Relaxed structures: amorphous As27Ge18Si10S45

A learned potential made each cell by melting and quenching, and set its density. DFT then relaxed only the atoms.

A cell of the glass (As22Ge14S36Si8), relaxed in r2SCAN-D3:
80
Lattice="12.9575 0 0 0 12.9575 0 0 0 12.9575" pbc="T T T"
Ge 10.743 9.695 0.085
Si 0.496 7.574 0.925
S 3.402 4.08 1.118
S 0.123 5.483 1.283
S 6.282 7.974 1.586
Si 8.39 8.375 1.576
S 2.506 7.593 1.712
S 8.947 10.434 1.684
S 7.089 4.514 1.859
S 12.161 8.905 1.87
Si 2.119 5.524 2.049
S 9.048 1.329 2.116
S 5.534 0.847 2.233
S 2.384 12.01 2.398
S 12.094 2.472 2.673
Ge 4.686 11.476 2.72
Si 6.986 6.414 2.853
As 3.496 3.035 3.139
As 10.721 4.264 3.141
S 11.571 12.028 3.195
S 8.901 7.237 3.343
Ge 7.356 0.692 3.4
Si 10.768 0.969 3.378
Ge 5.821 3.913 3.594
Ge 9.742 10.683 3.943
S 2.322 4.838 4.05
S 5.808 5.951 4.55
Si 2.323 11.921 4.5
S 7.794 11.886 4.612
S 7.124 2.52 4.964
Ge 9.381 3.262 5.019
As 1.009 9.963 5.02
As 12.718 7.08 5.069
S 4.313 11.652 5.1
S 1.369 0.799 5.182
As 12.081 4.7 5.211
S 10.315 1.294 5.451
As 10.999 8.524 6.149
As 2.765 8.774 6.269
As 1.558 6.684 6.718
As 10.207 4.786 6.757
As 12.38 10.421 6.876
Ge 2.085 1.117 7.244
S 4.317 1.43 7.51
S 7.841 6.961 7.52
S 1.613 3.236 7.79
S 4.686 5.028 7.83
As 6.376 11.337 8.109
Ge 9.8 7.746 8.215
Ge 1.388 9.532 8.308
As 11.124 3.009 8.371
Si 3.662 3.24 8.428
S 4.162 10.82 8.544
S 0.262 7.281 8.665
As 8.885 2.122 8.92
As 1.13 12.515 8.927
Ge 7.985 5.219 9.134
As 9.828 12.74 9.191
S 9.302 9.566 9.448
Ge 12.019 0.867 9.574
As 7.036 9.405 9.591
Ge 4.682 5.385 10.06
S 10.083 6.246 10.141
As 6.515 12.877 10.08
Ge 11.403 4.427 10.335
Ge 4.239 12.02 10.418
S 3.986 3.319 10.541
Si 1.21 6.652 10.511
S 2.352 0.277 10.677
S 3.299 7.026 10.742
S 0.661 4.65 10.836
S 6.61 6.008 10.886
As 8.538 2.322 11.4
As 6.922 10.934 11.637
As 9.657 0.089 11.685
S 0.338 8.134 11.798
As 11.907 1.18 12.044
S 4.704 10.794 12.219
As 10.619 3.295 12.333
S 9.323 7.8 12.776

A cell of the glass (As22Ge15S37Si8), relaxed in r2SCAN-D3:
82
Lattice="13.0654 0 0 0 13.0654 0 0 0 13.0654" pbc="T T T"
S 4.662 9.857 0.123
S 1.129 10.764 0.359
As 8.324 12.423 0.546
As 3.919 5.999 0.801
S 11.906 3.671 1.016
As 2.047 4.326 0.996
As 12.314 0.486 1.856
Ge 3.92 0.936 1.888
As 10.506 2.14 1.954
Ge 10.914 10.352 2.021
S 6.094 1.438 2.295
S 1.077 5.789 2.471
S 12.61 8.787 2.459
Si 12.303 4.771 2.816
As 2.794 2.864 2.886
S 3.56 12.104 2.963
S 10.582 5.992 3.174
S 9.417 9.162 3.183
S 11.35 12.135 3.338
Ge 0.61 1.818 3.481
S 3.1 8.982 3.515
Ge 1.17 10.33 3.698
Si 11.094 7.976 3.786
S 7.855 12.135 4.347
Ge 6.22 0.633 4.41
S 12.429 3.434 4.454
S 4.878 6.404 5.049
As 4.236 12.436 5.085
S 0.946 0.461 5.237
Si 3.41 7.942 5.326
S 6.53 2.468 5.733
As 2.922 1.402 5.789
S 11.504 8.08 5.86
S 7.649 8.238 5.908
Ge 0.475 9.155 5.96
S 1.564 7.196 6.051
Si 8.454 12.237 6.396
S 9.577 0.985 6.661
Si 5.817 7.439 6.67
S 4.383 9.017 6.929
S 2.67 4.538 7.147
S 9.71 10.711 7.129
Si 7.617 1.538 7.34
S 6.754 12.648 7.629
Si 8.471 9.053 7.716
As 1.435 10.875 7.764
S 12.811 2.843 8.051
As 3.127 0.895 8.227
S 6.122 6.033 8.249
S 12.757 12.174 8.303
As 3.915 3.263 8.576
Si 1.117 4.432 8.607
As 9.697 7.315 8.765
Ge 0.757 1.039 8.945
S 13.033 6.161 8.941
S 7.69 2.612 9.157
S 6.943 9.395 9.155
As 10.016 2.746 9.264
Ge 7.413 7.212 9.722
S 4.425 11.421 9.902
Ge 2.335 10.652 10.173
As 3.439 6.221 10.424
As 2.458 3.91 10.49
S 10.075 4.639 10.482
As 10.903 8.7 10.468
As 10.72 0.774 10.845
Ge 12.398 5.266 11.053
As 0.059 1.403 11.346
S 7.105 12.421 11.695
S 9.234 9.558 11.782
Ge 1.391 12.337 11.842
As 5.126 5.071 11.854
S 11.498 7.164 12.01
Ge 5.038 11.677 12.005
As 6.985 6.677 12.052
Ge 2.609 9.356 12.32
As 2.106 6.929 12.437
S 7.773 2.904 12.533
S 3.596 0.405 12.639
Ge 8.94 4.954 12.659
As 10.389 11.187 12.743
Ge 9.437 1.49 12.893

A cell of the glass (As22Ge15S37Si8), relaxed in r2SCAN-D3:
82
Lattice="13.0654 0 0 0 13.0654 0 0 0 13.0654" pbc="T T T"
As 2.941 6.376 0.021
S 8.456 1.977 0.372
S 10.854 11.169 0.524
S 5.933 7.827 0.622
S 12.909 4.047 0.717
Ge 12.359 8.412 0.732
Si 7.366 3.722 0.936
Ge 7.231 9.599 0.888
S 0.472 0.929 1.252
S 6.388 11.564 1.589
S 8.532 5.333 1.718
S 2.361 9.633 2.005
As 3.09 6.012 2.461
S 6.013 3.496 2.583
S 8.619 9.379 2.604
Ge 12.534 2.504 2.718
Ge 5.328 7.065 2.662
Si 7.817 11.299 3.144
As 1.678 7.892 3.26
As 7.044 5.341 3.433
S 9.403 12.755 3.4
S 1.482 2.904 3.925
S 5.353 8.669 4.215
S 12.866 12.43 4.44
S 11.445 9.239 4.545
S 10.818 5.967 5.047
Ge 3.24 8.785 4.986
S 3.096 11.081 5.05
S 6.918 11.527 5.063
Ge 9.119 3.26 5.213
Si 8.63 12.75 5.39
Si 10.321 7.932 5.795
Ge 11.688 11.074 5.78
Ge 0.778 2.409 5.926
S 8.296 8.404 5.87
Si 1.354 11.999 5.878
As 4.103 5.484 5.958
S 7.988 1.5 6.26
As 11.421 2.155 6.487
S 0.846 6.149 6.591
S 2.109 0.745 6.755
S 9.962 11.899 6.874
As 7.928 4.923 7.095
Ge 11.747 5.755 7.097
As 2.166 4.468 7.241
As 3.487 7.639 7.188
S 0.282 10.761 7.257
As 5.588 4.106 7.446
S 10.983 7.768 7.85
As 4.802 11.321 7.948
Ge 8.126 7.509 8.008
As 5.48 8.859 8.108
As 11.33 3.694 8.324
Si 9.034 4.035 9.006
S 5.184 5.303 9.304
S 4.346 1.728 9.609
S 8.456 2.077 9.628
As 2.276 9.055 9.603
As 2.914 5.236 9.658
As 3.042 11.406 9.746
As 6.46 11.841 9.774
S 10.948 10.455 10.346
As 4.629 8.385 10.363
S 9.47 5.442 10.479
Ge 2.85 2.973 10.724
S 0.054 5.757 10.738
S 0.808 2.004 10.9
Ge 11.478 4.107 11.019
As 5.394 0.561 11.22
As 4.868 10.661 11.297
Ge 7.252 2.203 11.531
Ge 11.784 12.282 11.685
As 0.889 9.33 11.781
S 7.962 9.872 11.88
S 0.971 11.498 12.062
S 6.37 4.165 12.162
Si 10.098 9.83 12.155
S 10.474 7.805 12.715
Ge 0.46 6.21 12.941
Si 1.074 2.429 12.993
S 3.146 2.985 12.959
As 2.955 8.862 13.052

A cell of the glass (As22Ge14S36Si8), relaxed in r2SCAN-D3:
80
Lattice="12.9575 0 0 0 12.9575 0 0 0 12.9575" pbc="T T T"
As 10.591 3.187 0.04
S 0.329 7.966 0.133
S 6.461 8.606 0.725
Ge 2.298 9.146 0.672
As 7.602 5.287 0.829
S 11.163 5.146 1.11
S 3.316 6.979 1.396
As 8.535 3.111 1.56
Ge 12.027 2.027 1.709
S 1.267 2.542 1.661
S 12.432 12.769 1.69
Si 12.742 8.131 2.14
Si 5.096 7.796 2.158
S 3.136 12.564 2.186
S 10.673 8.594 2.272
Si 1.309 0.562 2.54
Si 10.177 4.259 2.796
S 1.207 9.572 2.89
S 5.264 2.385 2.994
S 4.526 9.481 3.457
S 12.858 6.541 3.632
S 11.332 2.747 3.746
S 5.792 6.504 3.703
S 7.907 9.229 3.804
Ge 2.642 7.851 3.951
S 7.363 0.139 4.104
Ge 7.282 2.446 4.121
Ge 10.786 7.285 4.083
S 9.376 5.595 4.261
S 10.441 11.568 4.458
Ge 3.302 12.742 4.567
S 1.108 0.511 4.658
As 4.072 2.424 4.871
Ge 6.084 8.45 4.938
Si 9.298 9.953 5.228
Si 8.884 12.609 5.491
S 10.576 8.425 5.975
S 2.395 5.094 6.242
As 5.87 2.08 6.538
S 9.511 1.361 6.572
S 2.979 8.456 6.809
S 8.239 10.975 6.777
S 12.072 4.158 7.422
Ge 5.233 8.011 7.439
Si 2.048 6.712 7.63
S 5.74 4.01 7.718
As 3.504 11.55 7.808
Ge 3.577 4.319 7.95
S 0.121 7.451 8.086
Ge 4.599 0.721 8.495
S 2.638 2.291 8.532
Ge 9.543 0.784 8.749
As 0.219 0.079 8.837
Si 11.893 5.761 8.752
S 9.904 6.597 8.814
As 5.421 10.234 8.758
As 11.021 11.837 9.131
S 7.482 0.07 9.343
Ge 12.062 2.961 9.437
S 3.008 5.903 9.391
As 1.679 10.997 9.369
S 9.767 2.732 9.703
As 8.146 8.997 10.291
S 12.376 4.959 10.648
S 4.389 9.318 10.625
As 6.173 5.79 10.703
As 2.521 2.45 10.853
As 9.808 7.29 10.978
As 3.973 0.431 11.06
As 0.528 0.933 11.124
S 6.354 2.677 11.479
As 8.455 5.277 11.467
Ge 6.136 8.124 11.464
As 10.787 11.632 11.622
As 2.119 11.898 11.613
Ge 7.687 12.601 11.557
As 8.679 10.433 12.18
S 9.623 0.451 12.43
As 5.775 0.89 12.708
As 5.507 4.438 12.701

A cell of the glass (As22Ge15S37Si8), relaxed in r2SCAN-D3:
82
Lattice="13.0654 0 0 0 13.0654 0 0 0 13.0654" pbc="T T T"
S 10.023 6.014 0.06
Ge 6.874 8.347 0.284
S 2.729 3.687 0.529
S 0.476 6.441 0.539
S 7.982 2.737 0.705
S 6.022 12.443 0.695
Ge 7.97 6.162 0.86
S 2.861 12.866 1.063
Ge 4.663 4.379 1.425
Si 12.532 1.44 1.608
Si 1.905 5.362 1.621
Si 7.245 10.845 1.619
S 11.41 12.678 1.733
Ge 11.51 6.419 1.889
As 11.077 9.045 1.906
S 3.82 6.357 2.04
S 11.519 3.301 2.058
S 6.13 9.215 2.302
Ge 4.621 12.949 2.605
Ge 7.593 3.291 2.842
As 5.288 2.461 2.965
S 7.602 5.539 3.034
S 8.116 12.03 3.153
S 0.785 1.44 3.299
S 1.286 4.932 3.64
As 9.558 8.269 3.644
Si 12.924 3.346 3.679
As 11.919 8.879 4.165
S 8.849 2.54 4.476
Ge 8.988 10.485 4.599
S 2.781 10.83 4.831
Ge 9.979 4.63 4.921
As 11.364 11.17 5.11
As 5.623 1.634 5.257
S 3.378 1.326 5.625
S 12.003 3.522 5.579
S 5.576 8.639 5.778
Si 3.853 9.715 6.35
Si 2.987 12.4 6.269
Ge 7.334 9.969 6.517
As 6.155 3.603 6.657
S 2.175 4.906 7.002
S 11.908 9.992 6.977
S 8.85 8.266 7.079
S 2.366 8.413 7.153
As 0.856 1.745 7.408
S 9.4 5.16 7.376
S 1.173 12.581 7.381
S 4.422 11.457 7.524
As 7.772 2.075 7.779
Ge 7.352 6.418 7.757
As 3.584 6.558 7.782
As 11.551 1.356 7.914
S 9.059 12.003 8.07
As 4.585 2.841 8.471
Ge 10.878 10.926 8.678
As 7.224 10.742 8.94
As 8.815 3.872 9.14
Ge 1.37 4.478 9.067
Si 8.63 8.79 9.208
S 12.298 5.097 9.304
S 6.228 1.555 9.378
S 1.534 2.289 9.532
Ge 11.165 3.181 9.551
S 5.115 9.065 9.761
As 11.769 12.893 9.833
S 4.786 4.541 10.054
S 7.893 7.032 10.053
S 10.489 9.284 10.124
As 3.018 5.937 10.159
Ge 3.161 10.37 10.204
S 4.163 12.436 10.831
As 9.936 0.387 11.363
As 0.377 12.647 11.655
Ge 4.868 7.979 11.795
As 11.005 2.514 11.917
As 0.27 1.877 12.455
S 3.438 9.75 12.747
As 11.302 11.834 12.732
Si 4.097 11.788 12.791
As 6.65 4.311 12.864
S 8.366 10.091 13.057

A cell of the glass (As22Ge15S36Si8), relaxed in r2SCAN-D3:
81
Lattice="13.0097 0 0 0 13.0097 0 0 0 13.0097" pbc="T T T"
As 8.923 3.279 0.012
As 5.009 0.283 0.154
S 0.309 2.092 0.287
S 11.778 5.723 0.408
S 4.513 6.849 0.442
As 6.599 3.885 0.685
S 2.069 11.968 0.841
Ge 12.133 3.751 1.236
Si 6.204 7.918 1.212
As 0 8.68 1.378
As 7.031 0.27 1.629
Ge 4.159 1.57 2.044
S 10.067 3.154 1.955
Ge 1.572 2.186 2.17
S 7.561 6.653 2.271
As 2.14 8.729 2.573
As 6.386 2.495 2.67
S 5.75 9.368 2.714
S 10.262 0.039 2.774
S 0.563 4.056 2.935
Ge 2.064 12.016 3.045
S 9.877 9.732 3.405
S 4.221 12.653 3.408
Ge 4.042 5.042 3.535
S 0.914 0.733 3.774
Ge 6.836 7.882 4.023
As 2.095 6.821 4.117
S 1.499 10.227 4.177
Si 9.826 11.641 4.281
As 11.091 1.371 4.431
S 10.236 6.794 4.908
S 3.347 3.418 5.028
S 7.812 11.866 5.021
Ge 8.939 8.66 5.149
As 9.043 2.572 5.179
As 5.286 6.469 5.303
Ge 4.613 11.955 5.844
As 11.527 12.258 5.76
As 3.341 7.871 5.966
As 0.253 5.872 6.186
Ge 8.014 0.693 6.29
S 5.741 1.136 6.341
S 12.299 3.782 6.28
As 8.938 5.686 6.319
S 2.63 12.501 6.793
Ge 3.887 4.041 7.105
As 10.246 3.662 7.153
As 6.328 4.439 7.176
Ge 2.47 5.996 7.391
S 12.263 7.22 7.618
Ge 8.402 9.323 7.588
Si 10.559 12.168 7.917
Ge 5.93 11.137 8.049
S 8.741 0.203 8.336
As 8.747 6.963 8.427
S 10.388 10.111 8.443
Si 5.413 1.578 8.49
As 6.27 6.553 8.527
S 3.477 2.46 8.615
S 0.698 10.257 8.565
Si 2.569 11.307 8.574
S 4.134 9.857 8.74
S 6.947 2.988 8.879
S 11.86 0.203 9.26
S 2.108 6.429 9.534
Si 12.966 6.404 9.505
S 5.472 12.854 9.646
S 12.106 4.552 9.941
Si 0.223 11.744 10.032
S 2.167 12.592 10.259
S 6.147 5.73 10.631
S 12.177 7.788 10.906
Ge 10.618 5.83 11.348
As 5.159 7.646 11.418
S 2.299 9.294 11.758
As 6.03 2.166 11.939
S 12.327 11.211 11.879
S 6.917 8.761 12.413
As 8.15 0.985 12.541
Ge 1.131 7.31 12.485
Si 0.953 10.307 12.973
